Relaxed structures: Al0.4375Ga0.5625As/GaAs on AlAs0.75P0.25(001)

Each layer is strained to the substrate's lattice, and an alloy is one quasirandom cell.

Bulk GaAs, strained in its (001) plane (GaAs), relaxed in r2SCAN+rVV10:
{"group": "I-4m2", "cell": {"a": 3.97, "c": 5.681}, "sites": [["As", "2d", 0, 0.5, 0.75], ["Ga", "2a", 0, 0, 0]]}

A superlattice of the two layers (10 Al, 48 As and 38 Ga atoms), relaxed in r2SCAN:
96
Lattice="7.9408 0 0 0 7.9408 0 0 0 34.1309" pbc="T T T"
Al 0.001 3.972 0.712
Ga 3.971 3.972 0.719
Al 0.001 7.939 0.713
Ga 3.971 7.94 0.72
As 1.982 0.003 2.14
As 5.959 0 2.14
As 1.984 3.968 2.138
As 5.958 3.97 2.138
Al 1.987 1.987 3.564
Ga 5.952 1.987 3.566
Ga 1.987 5.954 3.56
Ga 5.953 5.954 3.563
As 0.001 1.982 4.985
As 3.969 1.986 4.988
As 0 5.958 4.984
As 3.97 5.956 4.986
Al -0.001 0 6.409
Ga 3.972 3.972 6.408
Ga 7.94 3.972 6.405
Ga 3.973 7.94 6.41
As 1.984 0.001 7.833
As 5.957 0.002 7.835
As 1.986 3.97 7.834
As 5.955 3.967 7.835
Al 1.986 1.985 9.257
Al 5.955 1.984 9.262
Al 1.985 5.956 9.252
Ga 5.952 5.955 9.255
As 0.001 1.985 10.681
As 3.97 1.987 10.682
As 0.001 5.956 10.679
As 3.968 5.955 10.681
Al 0 3.972 12.102
Ga 3.973 3.973 12.11
Al 0 7.939 12.102
Ga 3.973 7.939 12.109
As 1.983 0.001 13.528
As 5.959 0 13.53
As 1.983 3.969 13.529
As 5.959 3.97 13.53
Al 1.988 1.985 14.951
Ga 5.952 1.985 14.956
Ga 1.988 5.955 14.951
Ga 5.952 5.955 14.953
As 0.002 1.985 16.372
As 3.968 1.985 16.376
As 0 5.956 16.372
As 3.97 5.956 16.376
Ga 3.972 0 17.797
Ga 7.939 0 17.795
Ga 3.972 3.97 17.797
Ga 7.939 3.97 17.795
As 1.985 0 19.216
As 1.985 3.971 19.216
As 5.956 3.972 19.218
As 5.956 7.94 19.217
Ga 1.985 1.985 20.637
Ga 5.956 1.985 20.637
Ga 1.985 5.956 20.637
Ga 5.956 5.956 20.638
As 0 1.985 22.058
As 3.97 1.985 22.057
As 0 5.956 22.058
As 3.97 5.956 22.058
Ga 0 0 23.478
Ga 3.97 0 23.478
Ga 0 3.97 23.478
Ga 3.97 3.97 23.478
As 1.985 0 24.899
As 5.956 0 24.899
As 1.985 3.97 24.899
As 5.956 3.97 24.898
Ga 1.985 1.985 26.319
Ga 5.956 1.985 26.319
Ga 1.985 5.956 26.319
Ga 5.956 5.956 26.319
As 0 1.985 27.74
As 3.97 1.985 27.739
As 0 5.956 27.74
As 3.97 5.956 27.74
Ga 0 0 29.161
Ga 3.97 0 29.16
Ga 0 3.97 29.161
Ga 3.97 3.97 29.16
As 1.986 0 30.581
As 5.954 0 30.581
As 1.986 3.97 30.581
As 5.954 3.97 30.581
Ga 1.986 1.985 32.003
Ga 5.955 1.985 32.002
Ga 1.985 5.956 32.002
Ga 5.955 5.956 32.001
As 0 1.985 33.427
As 3.971 1.985 33.427
As 3.971 5.956 33.425
As 7.939 5.956 33.425
